Relaxed structures from a DFT study of the etch step *MoCl4 + *Cl → MoCl5(g) (the Mo is an adatom, and takes Cl from the terrace) on Mo(110) with 5.4 Cl per nm² on its terrace

They can include metastable forms and reference structures, such as a clean host or a free molecule. Learned potentials proposed many of the starting structures, and made any amorphous part.

A slab (Cl10Mo65), relaxed in r2SCAN+rVV10 with the first 32 atoms held:
75
Lattice="10.8912 0 0 -3.6304 10.2683 0 0 0 22.5" pbc="T T F"
Mo 0.908 1.284 6
Mo 3.63 1.284 6
Mo 6.353 1.284 6
Mo 9.076 1.284 6
Mo 0 3.851 6
Mo 2.723 3.851 6
Mo 5.446 3.851 6
Mo 8.168 3.851 6
Mo -0.908 6.418 6
Mo 1.815 6.418 6
Mo 4.538 6.418 6
Mo 7.261 6.418 6
Mo -1.815 8.985 6
Mo 0.908 8.985 6
Mo 3.63 8.985 6
Mo 6.353 8.985 6
Mo 0 0 8.223
Mo 2.723 0 8.223
Mo 5.446 0 8.223
Mo 8.168 0 8.223
Mo -0.908 2.567 8.223
Mo 1.815 2.567 8.223
Mo 4.538 2.567 8.223
Mo 7.261 2.567 8.223
Mo -1.815 5.134 8.223
Mo 0.908 5.134 8.223
Mo 3.63 5.134 8.223
Mo 6.353 5.134 8.223
Mo -2.723 7.701 8.223
Mo 0 7.701 8.223
Mo 2.723 7.701 8.223
Mo 5.446 7.701 8.223
Mo 0.89 1.26 10.419
Mo 6.357 1.281 10.413
Mo 9.073 1.293 10.425
Mo 2.727 3.848 10.418
Mo 0.024 3.86 10.436
Mo 8.16 3.851 10.444
Mo 1.815 6.391 10.437
Mo 4.553 6.442 10.42
Mo 0.904 8.992 10.443
Mo 3.621 8.984 10.425
Mo 3.613 1.277 10.47
Mo 5.446 3.869 10.47
Mo -0.88 6.399 10.459
Mo 7.271 6.419 10.507
Mo -1.813 8.975 10.507
Mo 6.335 8.998 10.523
Mo 9.983 2.564 12.516
Mo 2.727 7.703 12.517
Mo 5.415 0.018 12.571
Mo 1.812 2.541 12.635
Mo 4.566 2.548 12.627
Mo 7.234 2.589 12.573
Mo 3.654 5.146 12.64
Mo 6.301 5.169 12.648
Mo -2.71 7.693 12.607
Mo 2.674 0.038 12.651
Mo 8.022 0.103 12.653
Mo -1.724 5.028 12.658
Mo 0.98 5.082 12.712
Mo 0.13 7.65 12.658
Mo 5.472 7.711 12.671
Mo 7.26 10.24 12.67
Cl 9.436 1.187 14.498
Cl 7.616 4.157 14.533
Cl -1.363 6.74 14.467
Cl 3.845 8.674 14.498
Cl 0.441 9.399 14.533
Cl 6.998 8.529 14.6
Mo 2.986 3.657 14.69
Cl 1.745 1.56 14.954
Cl 4.533 5.532 14.968
Cl 4.919 2.297 15.113
Cl 1.088 4.993 15.27

A slab (Cl10Mo65, net moment 0.8 μB), relaxed in r2SCAN+rVV10 with the first 32 atoms held:
75
Lattice="10.8912 0 0 -3.6304 10.2683 0 0 0 22.5" pbc="T T F"
Mo 0.908 1.284 6
Mo 3.63 1.284 6
Mo 6.353 1.284 6
Mo 9.076 1.284 6
Mo 0 3.851 6
Mo 2.723 3.851 6
Mo 5.446 3.851 6
Mo 8.168 3.851 6
Mo -0.908 6.418 6
Mo 1.815 6.418 6
Mo 4.538 6.418 6
Mo 7.261 6.418 6
Mo -1.815 8.985 6
Mo 0.908 8.985 6
Mo 3.63 8.985 6
Mo 6.353 8.985 6
Mo 0 0 8.223
Mo 2.723 0 8.223
Mo 5.446 0 8.223
Mo 8.168 0 8.223
Mo -0.908 2.567 8.223
Mo 1.815 2.567 8.223
Mo 4.538 2.567 8.223
Mo 7.261 2.567 8.223
Mo -1.815 5.134 8.223
Mo 0.908 5.134 8.223
Mo 3.63 5.134 8.223
Mo 6.353 5.134 8.223
Mo -2.723 7.701 8.223
Mo 0 7.701 8.223
Mo 2.723 7.701 8.223
Mo 5.446 7.701 8.223
Mo 0.89 1.253 10.414
Mo 6.355 1.288 10.419
Mo 9.072 1.293 10.423
Mo 8.162 3.844 10.439
Mo 0.021 3.864 10.429
Mo 2.73 3.851 10.424
Mo 1.818 6.386 10.448
Mo 4.542 6.44 10.425
Mo 0.903 8.988 10.439
Mo 3.62 8.98 10.425
Mo 3.618 1.275 10.468
Mo 5.437 3.867 10.472
Mo -0.882 6.396 10.463
Mo 7.272 6.424 10.493
Mo -1.813 8.981 10.509
Mo 6.332 8.997 10.517
Mo 9.976 2.577 12.508
Mo 2.726 7.696 12.527
Mo 5.404 0.016 12.555
Mo 8.021 0.086 12.64
Mo 1.804 2.536 12.594
Mo 4.56 2.573 12.64
Mo 7.241 2.588 12.591
Mo 6.31 5.189 12.585
Mo -2.718 7.704 12.603
Mo 2.701 0.039 12.667
Mo -1.748 5.031 12.659
Mo 0.976 5.052 12.717
Mo 3.663 5.158 12.715
Mo 0.126 7.65 12.651
Mo 5.475 7.691 12.679
Mo 7.234 10.24 12.67
Cl 9.368 1.242 14.5
Cl 7.513 4.225 14.536
Cl -1.376 6.754 14.458
Cl 3.875 8.67 14.496
Cl 0.495 9.367 14.536
Cl 7 8.553 14.603
Cl 1.738 1.34 14.849
Mo 2.845 3.547 14.758
Cl 4.869 2.304 15.122
Cl 4.122 5.528 15.141
Cl 0.872 4.799 15.264

A slab (Cl10Mo65), relaxed in r2SCAN+rVV10 with the first 32 atoms held:
75
Lattice="10.8912 0 0 -3.6304 10.2683 0 0 0 22.5" pbc="T T F"
Mo 0.908 1.284 6
Mo 3.63 1.284 6
Mo 6.353 1.284 6
Mo 9.076 1.284 6
Mo 0 3.851 6
Mo 2.723 3.851 6
Mo 5.446 3.851 6
Mo 8.168 3.851 6
Mo -0.908 6.418 6
Mo 1.815 6.418 6
Mo 4.538 6.418 6
Mo 7.261 6.418 6
Mo -1.815 8.985 6
Mo 0.908 8.985 6
Mo 3.63 8.985 6
Mo 6.353 8.985 6
Mo 0 0 8.223
Mo 2.723 0 8.223
Mo 5.446 0 8.223
Mo 8.168 0 8.223
Mo -0.908 2.567 8.223
Mo 1.815 2.567 8.223
Mo 4.538 2.567 8.223
Mo 7.261 2.567 8.223
Mo -1.815 5.134 8.223
Mo 0.908 5.134 8.223
Mo 3.63 5.134 8.223
Mo 6.353 5.134 8.223
Mo -2.723 7.701 8.223
Mo 0 7.701 8.223
Mo 2.723 7.701 8.223
Mo 5.446 7.701 8.223
Mo 0.886 1.267 10.394
Mo 3.624 1.3 10.439
Mo 5.414 3.836 10.449
Mo 2.724 3.864 10.425
Mo 8.171 3.853 10.439
Mo -0.903 6.434 10.434
Mo 4.563 6.421 10.415
Mo 7.255 6.405 10.414
Mo -1.792 8.977 10.432
Mo 6.326 1.297 10.468
Mo 9.055 1.3 10.495
Mo -0.002 3.843 10.471
Mo 1.824 6.422 10.48
Mo 0.898 8.978 10.474
Mo 3.634 9.001 10.489
Mo 6.361 8.964 10.485
Mo 6.339 5.149 12.516
Mo -0.938 10.262 12.549
Mo 7.212 10.265 12.54
Mo 8.185 0.009 12.615
Mo 1.795 2.532 12.576
Mo -1.787 5.104 12.558
Mo -2.627 7.589 12.628
Mo 2.837 7.673 12.556
Mo 5.341 0.048 12.669
Mo -0.87 2.577 12.663
Mo 4.45 2.584 12.704
Mo 7.178 2.657 12.665
Mo 0.888 5.184 12.654
Mo 3.635 5.165 12.727
Mo 0.01 7.712 12.702
Mo 5.434 7.734 12.689
Cl 6.87 0.949 14.489
Cl 8.672 3.6 14.54
Cl 6.848 6.546 14.496
Cl 1.663 8.457 14.533
Cl -1.471 8.802 14.542
Cl 5.894 9.516 14.589
Mo 2.402 3.835 14.696
Cl 0.695 2.018 14.805
Cl 0.576 5.329 15.149
Cl 4.204 2.358 15.24
Cl 3.88 5.64 15.18

A slab (Cl10Mo65, net moment 0.8 μB), relaxed in r2SCAN+rVV10 with the first 32 atoms held:
75
Lattice="10.8912 0 0 -3.6304 10.2683 0 0 0 22.5" pbc="T T F"
Mo 0.908 1.284 6
Mo 3.63 1.284 6
Mo 6.353 1.284 6
Mo 9.076 1.284 6
Mo 0 3.851 6
Mo 2.723 3.851 6
Mo 5.446 3.851 6
Mo 8.168 3.851 6
Mo -0.908 6.418 6
Mo 1.815 6.418 6
Mo 4.538 6.418 6
Mo 7.261 6.418 6
Mo -1.815 8.985 6
Mo 0.908 8.985 6
Mo 3.63 8.985 6
Mo 6.353 8.985 6
Mo 0 0 8.223
Mo 2.723 0 8.223
Mo 5.446 0 8.223
Mo 8.168 0 8.223
Mo -0.908 2.567 8.223
Mo 1.815 2.567 8.223
Mo 4.538 2.567 8.223
Mo 7.261 2.567 8.223
Mo -1.815 5.134 8.223
Mo 0.908 5.134 8.223
Mo 3.63 5.134 8.223
Mo 6.353 5.134 8.223
Mo -2.723 7.701 8.223
Mo 0 7.701 8.223
Mo 2.723 7.701 8.223
Mo 5.446 7.701 8.223
Mo 0.888 1.267 10.396
Mo 3.624 1.302 10.44
Mo 2.724 3.863 10.426
Mo 8.171 3.852 10.438
Mo -0.901 6.433 10.435
Mo 4.563 6.422 10.414
Mo 7.254 6.404 10.412
Mo -1.792 8.977 10.431
Mo 6.325 1.297 10.47
Mo 9.056 1.298 10.493
Mo -0.002 3.843 10.468
Mo 5.413 3.835 10.451
Mo 1.823 6.421 10.481
Mo 0.898 8.978 10.475
Mo 3.634 8.998 10.487
Mo 6.362 8.964 10.482
Mo 6.34 5.146 12.517
Mo -0.935 10.267 12.548
Mo 7.211 10.267 12.539
Mo 8.187 0.003 12.615
Mo 1.793 2.535 12.581
Mo -1.789 5.102 12.553
Mo 0.892 5.173 12.649
Mo -2.63 7.589 12.623
Mo 2.831 7.67 12.557
Mo 5.344 0.049 12.666
Mo -0.87 2.578 12.656
Mo 4.442 2.588 12.716
Mo 7.185 2.657 12.66
Mo 3.644 5.175 12.725
Mo 0.011 7.713 12.7
Mo 5.438 7.737 12.686
Cl 6.876 0.949 14.483
Cl 8.681 3.599 14.541
Cl 6.849 6.545 14.495
Cl 1.66 8.46 14.533
Cl -1.471 8.8 14.538
Cl 5.896 9.515 14.591
Cl 0.712 2.007 14.821
Mo 2.405 3.821 14.753
Cl 0.576 5.331 15.143
Cl 3.866 5.653 15.165
Cl 4.233 2.365 15.254

A slab (Cl10Mo65), relaxed in r2SCAN+rVV10 with the first 32 atoms held:
75
Lattice="10.8912 0 0 -3.6304 10.2683 0 0 0 22.5" pbc="T T F"
Mo 0.908 1.284 6
Mo 3.63 1.284 6
Mo 6.353 1.284 6
Mo 9.076 1.284 6
Mo 0 3.851 6
Mo 2.723 3.851 6
Mo 5.446 3.851 6
Mo 8.168 3.851 6
Mo -0.908 6.418 6
Mo 1.815 6.418 6
Mo 4.538 6.418 6
Mo 7.261 6.418 6
Mo -1.815 8.985 6
Mo 0.908 8.985 6
Mo 3.63 8.985 6
Mo 6.353 8.985 6
Mo 0 0 8.223
Mo 2.723 0 8.223
Mo 5.446 0 8.223
Mo 8.168 0 8.223
Mo -0.908 2.567 8.223
Mo 1.815 2.567 8.223
Mo 4.538 2.567 8.223
Mo 7.261 2.567 8.223
Mo -1.815 5.134 8.223
Mo 0.908 5.134 8.223
Mo 3.63 5.134 8.223
Mo 6.353 5.134 8.223
Mo -2.723 7.701 8.223
Mo 0 7.701 8.223
Mo 2.723 7.701 8.223
Mo 5.446 7.701 8.223
Mo 3.619 1.269 10.434
Mo 9.054 1.299 10.412
Mo 0.022 3.843 10.436
Mo 5.438 3.856 10.415
Mo -0.906 6.413 10.439
Mo 1.807 6.423 10.412
Mo 7.271 6.433 10.434
Mo 0.912 8.985 10.439
Mo 3.644 8.966 10.436
Mo 0.913 1.286 10.475
Mo 6.367 1.298 10.454
Mo 2.724 3.825 10.472
Mo 8.16 3.833 10.455
Mo 4.563 6.425 10.471
Mo -1.795 8.971 10.529
Mo 6.353 8.979 10.474
Mo 10.829 0.043 12.541
Mo -1.801 5.16 12.511
Mo 1.794 10.246 12.511
Mo 0.935 5.103 12.577
Mo 3.59 5.162 12.584
Mo 2.761 7.687 12.575
Mo 1.864 2.526 12.682
Mo -0.91 2.582 12.661
Mo 4.568 2.571 12.668
Mo 7.196 2.613 12.658
Mo 6.359 5.104 12.668
Mo 0.152 7.595 12.686
Mo -2.72 7.732 12.672
Mo 5.5 7.671 12.684
Mo -0.934 10.254 12.675
Mo 4.526 10.264 12.661
Cl 8.536 1.665 14.516
Cl 0.49 3.524 14.548
Cl -1.319 6.577 14.513
Cl 4.098 8.633 14.549
Cl 0.622 9.319 14.515
Cl -2.64 9.574 14.592
Mo 5.15 4.06 14.753
Cl 3.501 2.193 14.882
Cl 6.358 6.239 14.88
Cl 3.218 5.425 15.052
Cl 6.435 3.155 16.432

A slab (Cl10Mo65, net moment 0.8 μB), relaxed in r2SCAN+rVV10 with the first 32 atoms held:
75
Lattice="10.8912 0 0 -3.6304 10.2683 0 0 0 22.5" pbc="T T F"
Mo 0.908 1.284 6
Mo 3.63 1.284 6
Mo 6.353 1.284 6
Mo 9.076 1.284 6
Mo 0 3.851 6
Mo 2.723 3.851 6
Mo 5.446 3.851 6
Mo 8.168 3.851 6
Mo -0.908 6.418 6
Mo 1.815 6.418 6
Mo 4.538 6.418 6
Mo 7.261 6.418 6
Mo -1.815 8.985 6
Mo 0.908 8.985 6
Mo 3.63 8.985 6
Mo 6.353 8.985 6
Mo 0 0 8.223
Mo 2.723 0 8.223
Mo 5.446 0 8.223
Mo 8.168 0 8.223
Mo -0.908 2.567 8.223
Mo 1.815 2.567 8.223
Mo 4.538 2.567 8.223
Mo 7.261 2.567 8.223
Mo -1.815 5.134 8.223
Mo 0.908 5.134 8.223
Mo 3.63 5.134 8.223
Mo 6.353 5.134 8.223
Mo -2.723 7.701 8.223
Mo 0 7.701 8.223
Mo 2.723 7.701 8.223
Mo 5.446 7.701 8.223
Mo 3.621 1.267 10.434
Mo 9.053 1.3 10.416
Mo 0.021 3.844 10.434
Mo 5.44 3.855 10.415
Mo -0.906 6.413 10.437
Mo 1.809 6.422 10.414
Mo 7.273 6.433 10.434
Mo 0.912 8.985 10.437
Mo 3.644 8.967 10.434
Mo 0.913 1.285 10.474
Mo 6.367 1.299 10.456
Mo 2.727 3.825 10.471
Mo 8.158 3.832 10.455
Mo 4.563 6.422 10.471
Mo -1.795 8.971 10.528
Mo 6.353 8.979 10.474
Mo 10.833 0.039 12.543
Mo -1.803 5.159 12.514
Mo 1.792 10.249 12.512
Mo 0.934 5.1 12.57
Mo 3.607 5.151 12.584
Mo 2.764 7.689 12.572
Mo 1.86 2.529 12.673
Mo -0.899 2.586 12.66
Mo 4.566 2.562 12.674
Mo 7.186 2.62 12.663
Mo 6.368 5.109 12.672
Mo 0.151 7.596 12.684
Mo -2.715 7.734 12.67
Mo 5.496 7.67 12.674
Mo -0.937 10.252 12.672
Mo 4.527 10.253 12.659
Cl 8.541 1.661 14.504
Cl -1.317 6.576 14.514
Cl 0.622 9.318 14.515
Cl 0.505 3.521 14.554
Cl 4.108 8.622 14.554
Cl -2.644 9.571 14.597
Mo 5.171 4.051 14.825
Cl 3.544 2.192 14.909
Cl 6.374 6.212 14.901
Cl 3.232 5.419 15.047
Cl 6.488 3.133 16.468

A slab (Cl10Mo65, net moment 0.8 μB), relaxed in r2SCAN+rVV10 with the first 32 atoms held:
75
Lattice="10.8912 0 0 -3.6304 10.2683 0 0 0 25" pbc="T T F"
Mo 0.908 1.284 6
Mo 3.63 1.284 6
Mo 6.353 1.284 6
Mo 9.076 1.284 6
Mo 0 3.851 6
Mo 2.723 3.851 6
Mo 5.446 3.851 6
Mo 8.168 3.851 6
Mo -0.908 6.418 6
Mo 1.815 6.418 6
Mo 4.538 6.418 6
Mo 7.261 6.418 6
Mo -1.815 8.985 6
Mo 0.908 8.985 6
Mo 3.63 8.985 6
Mo 6.353 8.985 6
Mo 0 0 8.223
Mo 2.723 0 8.223
Mo 5.446 0 8.223
Mo 8.168 0 8.223
Mo -0.908 2.567 8.223
Mo 1.815 2.567 8.223
Mo 4.538 2.567 8.223
Mo 7.261 2.567 8.223
Mo -1.815 5.134 8.223
Mo 0.908 5.134 8.223
Mo 3.63 5.134 8.223
Mo 6.353 5.134 8.223
Mo -2.723 7.701 8.223
Mo 0 7.701 8.223
Mo 2.723 7.701 8.223
Mo 5.446 7.701 8.223
Mo 0.888 1.267 10.396
Mo 3.624 1.301 10.44
Mo 2.724 3.863 10.425
Mo 8.172 3.852 10.437
Mo -0.901 6.433 10.434
Mo 4.563 6.422 10.414
Mo 7.254 6.405 10.412
Mo -1.792 8.978 10.431
Mo 6.326 1.297 10.47
Mo 9.056 1.298 10.493
Mo -0.002 3.844 10.468
Mo 5.413 3.836 10.451
Mo 1.823 6.421 10.481
Mo 0.898 8.978 10.475
Mo 3.635 8.998 10.488
Mo 6.362 8.964 10.483
Mo 2.695 -0.001 12.548
Mo 6.341 5.146 12.517
Mo 7.211 10.266 12.539
Mo 8.188 0.003 12.616
Mo 1.794 2.534 12.582
Mo -1.787 5.103 12.553
Mo 0.893 5.174 12.65
Mo -2.629 7.59 12.623
Mo 2.832 7.67 12.558
Mo 5.346 0.05 12.666
Mo -0.87 2.578 12.656
Mo 4.442 2.587 12.716
Mo 7.183 2.657 12.659
Mo 3.645 5.175 12.724
Mo 0.012 7.713 12.7
Mo 5.437 7.738 12.686
Cl 6.877 0.95 14.483
Cl 8.68 3.6 14.54
Cl 6.848 6.548 14.495
Cl 1.661 8.463 14.533
Cl -1.47 8.803 14.538
Cl 5.898 9.519 14.593
Cl 0.713 2.012 14.822
Mo 2.403 3.827 14.754
Cl 0.572 5.334 15.141
Cl 3.866 5.656 15.164
Cl 4.232 2.369 15.253

A slab (Cl5Mo64), relaxed in r2SCAN+rVV10 with the first 32 atoms held:
69
Lattice="10.8912 0 0 -3.6304 10.2683 0 0 0 25" pbc="T T F"
Mo 0.908 1.284 6
Mo 3.63 1.284 6
Mo 6.353 1.284 6
Mo 9.076 1.284 6
Mo 0 3.851 6
Mo 2.723 3.851 6
Mo 5.446 3.851 6
Mo 8.168 3.851 6
Mo -0.908 6.418 6
Mo 1.815 6.418 6
Mo 4.538 6.418 6
Mo 7.261 6.418 6
Mo -1.815 8.985 6
Mo 0.908 8.985 6
Mo 3.63 8.985 6
Mo 6.353 8.985 6
Mo 0 0 8.223
Mo 2.723 0 8.223
Mo 5.446 0 8.223
Mo 8.168 0 8.223
Mo -0.908 2.567 8.223
Mo 1.815 2.567 8.223
Mo 4.538 2.567 8.223
Mo 7.261 2.567 8.223
Mo -1.815 5.134 8.223
Mo 0.908 5.134 8.223
Mo 3.63 5.134 8.223
Mo 6.353 5.134 8.223
Mo -2.723 7.701 8.223
Mo 0 7.701 8.223
Mo 2.723 7.701 8.223
Mo 5.446 7.701 8.223
Mo 0.923 1.296 10.417
Mo 3.627 1.29 10.441
Mo 6.346 1.276 10.444
Mo 5.439 3.816 10.437
Mo 2.735 3.85 10.448
Mo 8.168 3.865 10.433
Mo -0.905 6.447 10.446
Mo 1.817 6.418 10.447
Mo 4.549 6.41 10.443
Mo 7.246 6.419 10.445
Mo 0.883 8.977 10.44
Mo 9.059 1.288 10.489
Mo 0.002 3.853 10.452
Mo -1.821 8.994 10.471
Mo 3.643 8.978 10.47
Mo 6.35 8.975 10.505
Mo 1.794 10.254 12.544
Mo 2.645 0.019 12.616
Mo 8.111 0.02 12.639
Mo 10.848 0.076 12.631
Mo -0.812 2.536 12.599
Mo 1.837 2.545 12.581
Mo 4.499 2.599 12.583
Mo -1.784 5.114 12.585
Mo 0.917 5.147 12.568
Mo 3.628 5.155 12.575
Mo 6.327 5.155 12.565
Mo 0.06 7.658 12.607
Mo 2.748 7.678 12.571
Mo 7.256 2.687 12.678
Mo -2.661 7.57 12.675
Mo 5.391 7.751 12.75
Cl 6.532 1.049 14.513
Cl 8.868 3.506 14.546
Cl -1.184 8.635 14.537
Cl 6.706 6.557 14.573
Cl 5.863 9.621 14.609

A slab (Cl5Mo64), relaxed in r2SCAN+rVV10 with the first 32 atoms held:
69
Lattice="10.8912 0 0 -3.6304 10.2683 0 0 0 25" pbc="T T F"
Mo 0.908 1.284 6
Mo 3.63 1.284 6
Mo 6.353 1.284 6
Mo 9.076 1.284 6
Mo 0 3.851 6
Mo 2.723 3.851 6
Mo 5.446 3.851 6
Mo 8.168 3.851 6
Mo -0.908 6.418 6
Mo 1.815 6.418 6
Mo 4.538 6.418 6
Mo 7.261 6.418 6
Mo -1.815 8.985 6
Mo 0.908 8.985 6
Mo 3.63 8.985 6
Mo 6.353 8.985 6
Mo 0 0 8.223
Mo 2.723 0 8.223
Mo 5.446 0 8.223
Mo 8.168 0 8.223
Mo -0.908 2.567 8.223
Mo 1.815 2.567 8.223
Mo 4.538 2.567 8.223
Mo 7.261 2.567 8.223
Mo -1.815 5.134 8.223
Mo 0.908 5.134 8.223
Mo 3.63 5.134 8.223
Mo 6.353 5.134 8.223
Mo -2.723 7.701 8.223
Mo 0 7.701 8.223
Mo 2.723 7.701 8.223
Mo 5.446 7.701 8.223
Mo 0.922 1.302 10.44
Mo 2.715 3.841 10.449
Mo 8.163 3.841 10.446
Mo 0.005 3.864 10.45
Mo -1.813 8.969 10.442
Mo 0.904 9.001 10.431
Mo 3.632 8.96 10.441
Mo 3.631 1.288 10.46
Mo 6.368 1.286 10.457
Mo 9.081 1.287 10.457
Mo 5.455 3.86 10.45
Mo -0.912 6.416 10.46
Mo 1.796 6.416 10.459
Mo 4.529 6.41 10.457
Mo 7.236 6.427 10.478
Mo 6.345 8.998 10.459
Mo 8.111 0.017 12.627
Mo -0.876 2.487 12.601
Mo 4.578 2.512 12.592
Mo 1.719 2.611 12.624
Mo 7.172 2.61 12.64
Mo 1.005 5.093 12.63
Mo 6.448 5.08 12.62
Mo 3.577 5.197 12.593
Mo 9.03 5.192 12.603
Mo -2.705 7.704 12.596
Mo -0.035 7.754 12.635
Mo 2.691 7.754 12.56
Mo -3.613 10.244 12.566
Mo -0.864 10.244 12.6
Mo 1.86 10.223 12.579
Mo 5.398 7.757 12.704
Cl 3.052 1.676 14.511
Cl 8.502 1.687 14.538
Cl 5.073 5.908 14.517
Cl -0.329 6.024 14.517
Cl 6.99 8.694 14.556

A slab (Cl5Mo64), relaxed in r2SCAN+rVV10 with the first 32 atoms held:
69
Lattice="10.8912 0 0 -3.6304 10.2683 0 0 0 25" pbc="T T F"
Mo 0.908 1.284 6
Mo 3.63 1.284 6
Mo 6.353 1.284 6
Mo 9.076 1.284 6
Mo 0 3.851 6
Mo 2.723 3.851 6
Mo 5.446 3.851 6
Mo 8.168 3.851 6
Mo -0.908 6.418 6
Mo 1.815 6.418 6
Mo 4.538 6.418 6
Mo 7.261 6.418 6
Mo -1.815 8.985 6
Mo 0.908 8.985 6
Mo 3.63 8.985 6
Mo 6.353 8.985 6
Mo 0 0 8.223
Mo 2.723 0 8.223
Mo 5.446 0 8.223
Mo 8.168 0 8.223
Mo -0.908 2.567 8.223
Mo 1.815 2.567 8.223
Mo 4.538 2.567 8.223
Mo 7.261 2.567 8.223
Mo -1.815 5.134 8.223
Mo 0.908 5.134 8.223
Mo 3.63 5.134 8.223
Mo 6.353 5.134 8.223
Mo -2.723 7.701 8.223
Mo 0 7.701 8.223
Mo 2.723 7.701 8.223
Mo 5.446 7.701 8.223
Mo 9.085 1.294 10.447
Mo 8.164 3.848 10.42
Mo 2.706 3.865 10.398
Mo 1.799 6.392 10.435
Mo 0.913 8.99 10.429
Mo 6.34 8.997 10.42
Mo 0.912 1.287 10.455
Mo 3.636 1.274 10.48
Mo 6.358 1.273 10.49
Mo -0.002 3.858 10.467
Mo 5.447 3.852 10.467
Mo -0.901 6.414 10.453
Mo 4.532 6.415 10.45
Mo 7.26 6.419 10.465
Mo -1.817 8.995 10.465
Mo 3.625 8.989 10.46
Mo 4.444 2.651 12.543
Mo 2.696 7.747 12.531
Mo 10.86 0.037 12.63
Mo 7.285 2.549 12.631
Mo 1.777 2.578 12.617
Mo 9.896 2.584 12.566
Mo 1.01 5.059 12.623
Mo 6.442 5.113 12.602
Mo 3.613 5.186 12.631
Mo 9.048 5.167 12.614
Mo -0.054 7.725 12.603
Mo 5.488 7.651 12.624
Mo 8.121 7.744 12.562
Mo -0.822 10.182 12.631
Mo 4.633 10.188 12.617
Mo 5.417 0.023 12.745
Cl 1.501 0.882 14.53
Cl 5.702 1.941 14.532
Cl -0.311 6.002 14.516
Cl 3.228 9.185 14.539
Cl 5.133 5.939 14.562

A slab (Cl10Mo65, net moment 0.9 μB), relaxed in r2SCAN+rVV10 with the first 32 atoms held:
75
Lattice="10.8912 0 0 -3.6304 10.2683 0 0 0 25" pbc="T T F"
Mo 0.908 1.284 6
Mo 3.63 1.284 6
Mo 6.353 1.284 6
Mo 9.076 1.284 6
Mo 0 3.851 6
Mo 2.723 3.851 6
Mo 5.446 3.851 6
Mo 8.168 3.851 6
Mo -0.908 6.418 6
Mo 1.815 6.418 6
Mo 4.538 6.418 6
Mo 7.261 6.418 6
Mo -1.815 8.985 6
Mo 0.908 8.985 6
Mo 3.63 8.985 6
Mo 6.353 8.985 6
Mo 0 0 8.223
Mo 2.723 0 8.223
Mo 5.446 0 8.223
Mo 8.168 0 8.223
Mo -0.908 2.567 8.223
Mo 1.815 2.567 8.223
Mo 4.538 2.567 8.223
Mo 7.261 2.567 8.223
Mo -1.815 5.134 8.223
Mo 0.908 5.134 8.223
Mo 3.63 5.134 8.223
Mo 6.353 5.134 8.223
Mo -2.723 7.701 8.223
Mo 0 7.701 8.223
Mo 2.723 7.701 8.223
Mo 5.446 7.701 8.223
Mo 9.069 1.285 10.435
Mo -0.015 3.877 10.444
Mo 8.178 3.872 10.445
Mo 1.845 6.396 10.434
Mo 4.54 6.413 10.417
Mo 7.234 6.436 10.439
Mo 3.643 8.966 10.431
Mo 6.38 8.996 10.441
Mo 0.906 1.283 10.457
Mo 3.642 1.281 10.477
Mo 6.345 1.285 10.451
Mo 2.712 3.836 10.453
Mo 5.432 3.856 10.454
Mo -0.906 6.423 10.487
Mo -1.807 8.966 10.453
Mo 0.905 8.969 10.455
Mo 0.044 0.023 12.526
Mo 1.74 2.559 12.493
Mo 7.202 2.576 12.539
Mo 8.982 5.191 12.549
Mo 0.1 7.644 12.549
Mo 8.224 0.039 12.574
Mo 3.613 5.106 12.623
Mo 5.478 7.724 12.614
Mo 1.917 10.25 12.566
Mo 4.502 2.508 12.709
Mo 9.955 2.585 12.703
Mo 6.294 5.112 12.689
Mo 2.789 7.74 12.67
Mo -0.931 10.243 12.705
Mo 0.924 5.159 12.754
Mo 8.158 7.685 12.754
Cl 9.684 0.861 14.54
Cl 6.031 1.541 14.531
Cl 2.796 1.713 14.546
Cl -0.751 4.362 14.552
Cl -1.036 8.451 14.561
Mo 4.539 6.467 14.812
Cl 2.572 4.938 14.883
Cl 6.535 7.975 14.86
Cl 6.335 4.817 15.101
Cl 2.756 8.165 15.066
Cl 4.536 6.51 17.189

A slab (Cl10Mo65, net moment 0.9 μB), relaxed in r2SCAN+rVV10 with the first 32 atoms held:
75
Lattice="10.8912 0 0 -3.6304 10.2683 0 0 0 25" pbc="T T F"
Mo 0.908 1.284 6
Mo 3.63 1.284 6
Mo 6.353 1.284 6
Mo 9.076 1.284 6
Mo 0 3.851 6
Mo 2.723 3.851 6
Mo 5.446 3.851 6
Mo 8.168 3.851 6
Mo -0.908 6.418 6
Mo 1.815 6.418 6
Mo 4.538 6.418 6
Mo 7.261 6.418 6
Mo -1.815 8.985 6
Mo 0.908 8.985 6
Mo 3.63 8.985 6
Mo 6.353 8.985 6
Mo 0 0 8.223
Mo 2.723 0 8.223
Mo 5.446 0 8.223
Mo 8.168 0 8.223
Mo -0.908 2.567 8.223
Mo 1.815 2.567 8.223
Mo 4.538 2.567 8.223
Mo 7.261 2.567 8.223
Mo -1.815 5.134 8.223
Mo 0.908 5.134 8.223
Mo 3.63 5.134 8.223
Mo 6.353 5.134 8.223
Mo -2.723 7.701 8.223
Mo 0 7.701 8.223
Mo 2.723 7.701 8.223
Mo 5.446 7.701 8.223
Mo 3.625 1.291 10.402
Mo 6.333 1.306 10.43
Mo 2.75 3.83 10.435
Mo 5.445 3.85 10.407
Mo 8.143 3.871 10.435
Mo 4.557 6.395 10.429
Mo 7.268 6.409 10.402
Mo -1.815 8.985 10.433
Mo 0.904 1.293 10.48
Mo 9.091 1.277 10.504
Mo -0.001 3.852 10.49
Mo -0.904 6.409 10.483
Mo 1.801 6.425 10.504
Mo 0.914 8.984 10.459
Mo 3.63 8.986 10.465
Mo 6.346 8.986 10.458
Mo -2.699 7.738 12.467
Mo -0.933 10.233 12.468
Mo 8.094 0.03 12.566
Mo 4.496 2.515 12.614
Mo 9.897 2.643 12.566
Mo 0.996 5.061 12.562
Mo 6.387 5.184 12.605
Mo 2.799 7.672 12.565
Mo 5.467 7.746 12.585
Mo 1.791 10.223 12.586
Mo 1.814 2.561 12.694
Mo 7.199 2.558 12.678
Mo 3.692 5.139 12.682
Mo 9.073 5.132 12.711
Mo -0.04 7.739 12.864
Mo -3.591 10.232 12.861
Cl -1.807 8.982 14.536
Cl 0.206 1.884 14.581
Cl -0.189 5.816 14.58
Cl 1.698 8.651 14.577
Cl 5.569 9.317 14.576
Mo 5.465 3.859 14.822
Cl 3.683 2.141 14.904
Cl 7.295 5.56 14.866
Cl 7.304 2.245 15.084
Cl 3.608 5.457 15.086
Cl 5.49 3.89 17.2
